Relaxed structures: Fm-3m BaF2(110) on R-3m B6As(10-11)

2 cells of BaF2(110) on 2 of B6As(10-11), with [001] along [1-210]; the film is strained by −0.4% and −0.4% in the plane and +0.4% along its normal. The learned potential PET-MAD placed the film on the substrate, for up to three pairs of terminations. DFT then relaxed up to 6 Å on each side of the interface, with the rest of the substrate held and the rest of the film rigid, and the same atoms of each slab alone.

The interface (16 As, 96 B, 18 Ba and 36 F atoms), relaxed in r2SCAN+rVV10:
166
Lattice="-3.5378 5.0061 0 -7.0838 -5.0061 0 0 0 53.76" pbc="T T F"
As -6.36 -0.746 7.357
As -4.587 4.26 7.357
B -7.251 2.381 8.221
B -1.94 2.381 8.221
B -8.611 1.417 8.304
B -3.3 1.417 8.304
B -5.266 -1.924 8.635
B -7.105 0.684 8.636
B -1.794 0.684 8.636
B -3.493 3.082 8.635
B -7.905 -3.062 9.505
B -9.067 -1.422 9.504
B -3.756 -1.422 9.504
B -6.132 1.944 9.505
B -6.189 -3.205 9.588
B -8.625 0.242 9.59
B -3.314 0.242 9.59
B -4.416 1.801 9.588
B -5.207 -1.964 10.403
B -7.126 0.757 10.403
B -1.815 0.757 10.403
B -3.434 3.042 10.403
B -3.649 -2.576 10.864
B -1.876 2.43 10.864
B -5.094 -3.599 11.088
B -3.321 1.407 11.088
As -6.187 -0.618 11.49
As -0.876 -0.618 11.49
As -7.966 -1.876 12.448
As -2.655 -1.876 12.448
B -5.508 -3.893 12.808
B -3.735 1.113 12.808
B -6.973 -4.928 13.062
B -5.2 0.078 13.062
B -7.01 -3.26 13.519
B -8.951 -0.513 13.519
B -3.641 -0.513 13.519
B -5.237 1.746 13.519
B -5.508 -2.73 14.309
B -7.95 0.725 14.309
B -2.639 0.725 14.309
B -3.735 2.276 14.309
B -5.105 -1.017 14.458
B -6.201 0.533 14.458
B -0.89 0.533 14.458
B -3.332 3.989 14.458
B -6.973 -3.234 15.248
B -8.914 -0.487 15.248
B -3.604 -0.487 15.248
B -5.2 1.772 15.248
B -5.414 -3.826 15.706
B -3.641 1.18 15.706
B -6.878 -4.861 15.96
B -5.105 0.145 15.96
As -7.958 -1.871 16.32
As -2.648 -1.871 16.32
As -4.428 -3.129 17.294
As -2.655 1.877 17.294
B -5.508 -0.14 17.655
B -0.198 -0.14 17.655
B -6.973 -1.175 17.908
B -1.662 -1.175 17.908
B -5.414 -1.766 18.366
B -7.01 0.493 18.366
B -1.699 0.493 18.366
B -3.641 3.24 18.366
B -7.281 -3.983 19.156
B -9.723 -0.528 19.156
B -4.412 -0.528 19.156
B -5.508 1.023 19.156
B -6.878 -2.27 19.305
B -7.974 -0.719 19.305
B -2.663 -0.719 19.305
B -5.105 2.736 19.305
B -5.377 -1.74 20.095
B -6.973 0.519 20.095
B -1.662 0.519 20.095
B -3.604 3.266 20.095
B -5.414 -0.073 20.553
B -0.103 -0.073 20.553
B -6.878 -1.108 20.806
B -1.567 -1.108 20.806
As -4.412 -3.118 21.136
As -2.65 1.881 21.189
As -6.215 -4.392 22.137
As -4.408 0.638 22.135
B -7.371 -1.456 22.451
B -3.342 -2.362 22.629
B -1.926 -1.362 22.57
B -8.806 -2.47 22.845
B -7.208 -3.058 23.227
B -8.827 -0.767 23.227
B -3.459 -0.725 23.231
B -5.376 1.988 23.231
B -6.187 -1.757 23.776
B -7.26 -0.24 23.776
B -4.499 -1.98 23.859
B -6.906 1.426 23.859
B -2.053 -0.262 24.255
B -1.492 1.471 24.326
B -2.649 3.109 24.326
B -4.47 3.158 24.255
B -6.876 -2.903 24.979
B -3.76 -0.852 25.016
B -8.57 -0.505 24.979
B -5.596 1.746 25.016
B -3.767 -2.662 25.315
B -6.882 -1.11 25.277
B -8.334 -2.136 25.391
B -2.301 -1.626 25.37
As -5.441 -3.845 26.158
As -5.242 0.048 26.215
F -2.447 0.055 28.893
F -4.322 2.706 28.89
F -6.014 -2.434 29.029
Ba -3.408 -2.388 29.031
F -7.857 0.177 29.035
Ba -6.933 -4.881 29.091
Ba -3.397 1.372 31.016
F -7.829 -3.641 31.14
F -9.602 -1.133 31.14
Ba -6.926 -1.123 31.086
F -4.251 -1.137 31.108
F -6.046 1.405 31.108
Ba -6.94 -4.885 33.33
F -6.046 -2.375 33.302
Ba -3.386 -2.373 33.32
F -7.812 0.125 33.301
F -2.519 0.138 33.279
F -4.267 2.612 33.279
F -7.816 -3.634 35.491
F -9.589 -1.121 35.492
Ba -6.932 -1.126 35.492
F -4.274 -1.13 35.491
F -6.047 1.382 35.492
Ba -3.39 1.377 35.492
Ba -6.934 -4.881 37.677
F -6.049 -2.373 37.677
Ba -3.392 -2.378 37.677
F -7.814 0.121 37.676
F -2.508 0.131 37.677
F -4.272 2.624 37.676
F -7.816 -3.634 39.861
F -9.589 -1.121 39.862
Ba -6.932 -1.126 39.862
F -4.274 -1.13 39.861
F -6.047 1.382 39.862
Ba -3.39 1.377 39.862
Ba -6.936 -4.881 42.035
Ba -3.394 -2.378 42.035
F -6.054 -2.368 42.067
F -7.81 0.116 42.067
F -2.512 0.135 42.067
F -4.268 2.619 42.067
F -7.811 -3.642 44.236
F -9.598 -1.112 44.236
F -4.269 -1.139 44.236
F -6.056 1.391 44.236
Ba -6.935 -1.127 44.314
Ba -3.393 1.376 44.314
Ba -6.936 -4.882 46.3
Ba -3.394 -2.379 46.3
F -5.987 -2.463 46.382
F -2.445 0.04 46.382
F -7.881 0.214 46.384
F -4.339 2.717 46.384

The strained slab of Fm-3m BaF2(110) alone (18 Ba and 36 F atoms), relaxed in r2SCAN+rVV10:
54
Lattice="-3.5378 5.0061 0 -7.0838 -5.0061 0 0 0 30.72" pbc="T T F"
Ba -6.929 -4.878 6.732
F -5.988 -2.45 6.665
Ba -3.387 -2.374 6.732
F -2.446 0.053 6.666
F -7.866 0.206 6.666
F -4.323 2.708 6.665
Ba -6.927 -1.123 8.733
Ba -3.385 1.38 8.733
F -7.802 -3.64 8.803
F -9.593 -1.107 8.803
F -4.261 -1.137 8.803
F -6.051 1.396 8.803
Ba -6.928 -4.877 11.005
F -6.047 -2.365 10.977
Ba -3.387 -2.374 11.005
F -7.804 0.121 10.977
F -2.505 0.137 10.976
F -4.262 2.624 10.977
F -7.81 -3.629 13.176
F -9.583 -1.116 13.177
Ba -6.925 -1.121 13.177
F -4.268 -1.126 13.176
F -6.041 1.387 13.177
Ba -3.383 1.381 13.177
Ba -6.927 -4.876 15.362
F -6.043 -2.368 15.362
Ba -3.385 -2.373 15.362
F -7.808 0.126 15.361
F -2.501 0.136 15.362
F -4.266 2.629 15.361
F -7.81 -3.629 17.546
F -9.583 -1.116 17.547
Ba -6.925 -1.121 17.547
F -4.268 -1.126 17.546
F -6.041 1.387 17.547
Ba -3.383 1.381 17.547
Ba -6.929 -4.877 19.72
Ba -3.387 -2.373 19.72
F -6.048 -2.363 19.752
F -7.803 0.121 19.752
F -2.506 0.14 19.752
F -4.261 2.624 19.752
F -7.805 -3.637 21.921
F -9.592 -1.107 21.921
F -4.263 -1.134 21.921
F -6.05 1.396 21.921
Ba -6.928 -1.122 21.999
Ba -3.387 1.381 21.999
Ba -6.929 -4.877 23.985
Ba -3.387 -2.374 23.985
F -5.98 -2.458 24.067
F -2.438 0.045 24.067
F -7.874 0.218 24.069
F -4.332 2.721 24.069
